Relaxed structures from a DFT study of these cases:
- pseudomorphic Rh on Ni(111)
- Rh (Fm-3m)

They can include metastable forms and reference structures, such as a clean host or a free molecule. Learned potentials proposed many of the starting structures, and made any amorphous part.

Whole layers (Ni8Rh, net moment 6.8 μB), relaxed in r2SCAN+rVV10 with the first 2 atoms held:
9
Lattice="2.4508 0 0 1.2254 2.1224 0 0 0 36" pbc="T T F"
Ni 1.225 0.708 2
Ni 2.451 1.415 4.001
Ni 1.227 2.122 6.003
Ni 1.227 0.707 8.01
Ni 2.453 1.414 10.011
Ni 1.23 2.121 12.013
Ni 1.23 0.706 14.019
Ni 2.459 1.412 16.031
Rh 1.234 2.119 18.159

Whole layers (Ni8Rh, net moment 6.9 μB), relaxed in r2SCAN+rVV10 with the first 2 atoms held:
9
Lattice="2.4508 0 0 1.2254 2.1224 0 0 0 36" pbc="T T F"
Ni 1.225 0.708 2
Ni 2.451 1.415 4.001
Ni 2.451 0 6.002
Ni 1.225 0.708 8.009
Ni 2.451 1.415 10.011
Ni 2.451 0 12.011
Ni 1.225 0.708 14.009
Ni 2.451 1.415 16.025
Rh 1.226 0.708 18.162

Whole layers (Ni8Rh, net moment 5.6 μB), relaxed in PBEsol with the first 2 atoms held:
9
Lattice="2.4489 0 0 1.2244 2.1208 0 0 0 35.9719" pbc="T T F"
Ni 1.224 0.707 1.998
Ni 2.449 1.414 3.998
Ni 0 0 5.993
Ni 1.225 0.707 7.993
Ni 2.449 1.414 9.994
Ni 0.001 0 11.994
Ni 1.225 0.707 13.995
Ni 2.449 1.414 15.998
Rh 0 0 18.131

Whole layers (Ni8Rh, net moment 5.6 μB), relaxed in rev-vdW-DF2 with the first 2 atoms held:
9
Lattice="2.473 0 0 1.2365 2.1416 0 0 0 36.3262" pbc="T T F"
Ni 1.236 0.714 2.018
Ni 2.473 1.428 4.037
Ni 0 0 6.052
Ni 1.237 0.714 8.073
Ni 2.474 1.427 10.093
Ni 1.238 2.141 12.113
Ni 1.238 0.713 14.135
Ni 2.474 1.427 16.157
Rh 1.238 2.141 18.308

Whole layers (Ni8Rh, net moment 6.1 μB), relaxed in RPBE with the first 2 atoms held:
9
Lattice="2.5128 0 0 1.2564 2.1761 0 0 0 36.9108" pbc="T T F"
Ni 1.256 0.725 2.051
Ni 2.513 1.451 4.102
Ni 2.511 0.001 6.147
Ni 1.252 0.727 8.2
Ni 2.507 1.453 10.252
Ni 2.505 0.003 12.303
Ni 1.247 0.729 14.358
Ni 2.503 1.454 16.413
Rh 2.504 0.003 18.58

Whole layers (Ni8Rh2, net moment 6.2 μB), relaxed in r2SCAN+rVV10 with the first 2 atoms held:
10
Lattice="2.4508 0 0 1.2254 2.1224 0 0 0 36" pbc="T T F"
Ni 1.225 0.708 2
Ni 2.451 1.415 4.001
Ni 2.451 0 6.001
Ni 1.225 0.708 8.008
Ni 2.451 1.415 10.008
Ni 0 0 12.01
Ni 1.226 0.707 14.01
Ni 2.452 1.414 16.014
Rh 1.227 2.121 18.176
Rh 1.228 0.706 20.476

Whole layers (Ni8Rh2, net moment 6.1 μB), relaxed in r2SCAN+rVV10 with the first 2 atoms held:
10
Lattice="2.4508 0 0 1.2254 2.1224 0 0 0 36" pbc="T T F"
Ni 1.225 0.708 2
Ni 2.451 1.415 4.001
Ni 2.451 0 6.001
Ni 1.225 0.708 8.006
Ni 2.45 1.415 10.007
Ni 2.45 0 12.008
Ni 1.225 0.707 14.008
Ni 2.45 1.415 16.01
Rh 2.45 0 18.173
Rh 2.45 1.415 20.482

Whole layers (Ni8Rh2, net moment 5.2 μB), relaxed in PBEsol with the first 2 atoms held:
10
Lattice="2.4489 0 0 1.2244 2.1208 0 0 0 35.9719" pbc="T T F"
Ni 1.224 0.707 1.998
Ni 2.449 1.414 3.998
Ni 0 0 5.993
Ni 1.224 0.707 7.993
Ni 2.449 1.414 9.993
Ni 2.448 0 11.993
Ni 1.224 0.707 13.992
Ni 2.448 1.414 15.995
Rh 2.448 0 18.152
Rh 2.448 1.414 20.439

Whole layers (Ni8Rh2, net moment 5.2 μB), relaxed in rev-vdW-DF2 with the first 2 atoms held:
10
Lattice="2.473 0 0 1.2365 2.1416 0 0 0 36.3262" pbc="T T F"
Ni 1.236 0.714 2.018
Ni 2.473 1.428 4.037
Ni 0 0 6.053
Ni 1.237 0.714 8.073
Ni 2.474 1.428 10.094
Ni 0.001 0 12.113
Ni 1.238 0.714 14.132
Ni 2.475 1.428 16.154
Rh 0.002 0.001 18.33
Rh 2.476 1.426 20.636

Whole layers (Ni8Rh2, net moment 5.5 μB), relaxed in RPBE with the first 2 atoms held:
10
Lattice="2.5128 0 0 1.2564 2.1761 0 0 0 36.9108" pbc="T T F"
Ni 1.256 0.725 2.051
Ni 2.513 1.451 4.102
Ni 0 0 6.148
Ni 1.256 0.725 8.202
Ni 2.513 1.451 10.254
Ni 0 0 12.306
Ni 1.256 0.725 14.357
Ni 2.513 1.451 16.411
Rh 1.256 2.176 18.61
Rh 2.513 1.45 20.931

Whole layers (Ni8Rh3, net moment 6.7 μB), relaxed in r2SCAN+rVV10 with the first 2 atoms held:
11
Lattice="2.4508 0 0 1.2254 2.1224 0 0 0 36" pbc="T T F"
Ni 1.225 0.708 2
Ni 2.451 1.415 4.001
Ni 2.45 0 6.002
Ni 1.225 0.707 8.008
Ni 2.45 1.415 10.009
Ni 3.674 2.122 12.01
Ni 1.223 0.707 14.014
Ni 2.448 1.414 16.017
Rh 3.672 2.122 18.179
Rh 2.446 1.414 20.536
Rh 3.671 2.122 22.841

Whole layers (Ni8Rh3, net moment 6.9 μB), relaxed in r2SCAN+rVV10 with the first 2 atoms held:
11
Lattice="2.4508 0 0 1.2254 2.1224 0 0 0 36" pbc="T T F"
Ni 1.225 0.708 2
Ni 2.451 1.415 4.001
Ni 0 0 6.002
Ni 1.226 0.707 8.008
Ni 2.452 1.415 10.009
Ni 1.226 2.122 12.009
Ni 1.227 0.707 14.014
Ni 2.452 1.415 16.017
Rh 1.227 2.122 18.18
Rh 2.452 1.415 20.535
Rh 1.228 0.707 22.834

Whole layers (Ni8Rh3, net moment 5 μB), relaxed in PBEsol with the first 2 atoms held:
11
Lattice="2.4489 0 0 1.2244 2.1208 0 0 0 35.9719" pbc="T T F"
Ni 1.224 0.707 1.998
Ni 2.449 1.414 3.998
Ni 1.23 2.119 5.993
Ni 1.235 0.703 7.994
Ni 2.464 1.408 9.994
Ni 1.244 2.113 11.994
Ni 1.248 0.697 13.995
Ni 2.476 1.403 15.991
Rh 1.256 2.108 18.158
Rh 2.482 1.4 20.469
Rh 1.259 0.693 22.753

Whole layers (Ni8Rh3, net moment 5 μB), relaxed in rev-vdW-DF2 with the first 2 atoms held:
11
Lattice="2.473 0 0 1.2365 2.1416 0 0 0 36.3262" pbc="T T F"
Ni 1.236 0.714 2.018
Ni 2.473 1.428 4.037
Ni 0 0 6.052
Ni 1.236 0.714 8.072
Ni 2.473 1.428 10.092
Ni 2.472 0 12.111
Ni 1.236 0.714 14.133
Ni 2.472 1.428 16.148
Rh 2.472 0 18.332
Rh 2.472 1.428 20.66
Rh 1.236 0.714 22.963

Whole layers (Ni8Rh3, net moment 5.5 μB), relaxed in RPBE with the first 2 atoms held:
11
Lattice="2.5128 0 0 1.2564 2.1761 0 0 0 36.9108" pbc="T T F"
Ni 1.256 0.725 2.051
Ni 2.513 1.451 4.102
Ni 0 0 6.147
Ni 1.256 0.726 8.2
Ni 2.512 1.451 10.252
Ni 2.512 0 12.302
Ni 1.256 0.726 14.356
Ni 2.512 1.451 16.403
Rh 2.512 0 18.61
Rh 2.513 1.451 20.955
Rh 1.256 0.725 23.267

Whole layers (Ni8Rh, net moment 7 μB), relaxed in r2SCAN+rVV10 with the first 2 atoms held:
9
Lattice="2.4508 0 0 1.2254 2.1224 0 0 0 36" pbc="T T F"
Ni 1.225 0.708 2
Ni 2.451 1.415 4.001
Ni 0 0 6.002
Ni 1.225 0.707 8.008
Ni 2.451 1.414 10.008
Ni 1.225 2.121 12.01
Ni 1.225 0.706 14.014
Rh 2.45 1.413 16.177
Ni 1.225 2.12 18.334

Whole layers (Ni8Rh, net moment 7 μB), relaxed in r2SCAN+rVV10 with the first 2 atoms held:
9
Lattice="2.4508 0 0 1.2254 2.1224 0 0 0 36" pbc="T T F"
Ni 1.225 0.708 2
Ni 2.451 1.415 4.001
Ni 0 0 6.002
Ni 1.225 0.708 8.009
Ni 2.45 1.415 10.01
Ni 2.45 0.001 12.012
Ni 1.224 0.708 14.015
Rh 2.45 1.415 16.187
Ni 1.224 0.708 18.355

Whole layers (Ni8Rh, net moment 5.6 μB), relaxed in PBEsol with the first 2 atoms held:
9
Lattice="2.4489 0 0 1.2244 2.1208 0 0 0 35.9719" pbc="T T F"
Ni 1.224 0.707 1.998
Ni 2.449 1.414 3.998
Ni 0 0 5.993
Ni 1.224 0.707 7.993
Ni 2.449 1.414 9.993
Ni 0 0 11.993
Ni 1.224 0.707 13.998
Rh 2.449 1.413 16.151
Ni 1.224 2.12 18.285

Whole layers (Ni8Rh, net moment 5.7 μB), relaxed in rev-vdW-DF2 with the first 2 atoms held:
9
Lattice="2.473 0 0 1.2365 2.1416 0 0 0 36.3262" pbc="T T F"
Ni 1.236 0.714 2.018
Ni 2.473 1.428 4.037
Ni 0 0 6.052
Ni 1.237 0.715 8.072
Ni 2.473 1.429 10.092
Ni 2.473 0.001 12.111
Ni 1.237 0.715 14.136
Rh 2.473 1.429 16.308
Ni 2.473 0.002 18.465

Whole layers (Ni8Rh, net moment 6.2 μB), relaxed in RPBE with the first 2 atoms held:
9
Lattice="2.5128 0 0 1.2564 2.1761 0 0 0 36.9108" pbc="T T F"
Ni 1.256 0.725 2.051
Ni 2.513 1.451 4.102
Ni 0 0 6.147
Ni 1.256 0.726 8.2
Ni 2.513 1.451 10.252
Ni 0 0 12.304
Ni 1.257 0.726 14.361
Rh 2.513 1.451 16.557
Ni 1.256 2.176 18.736
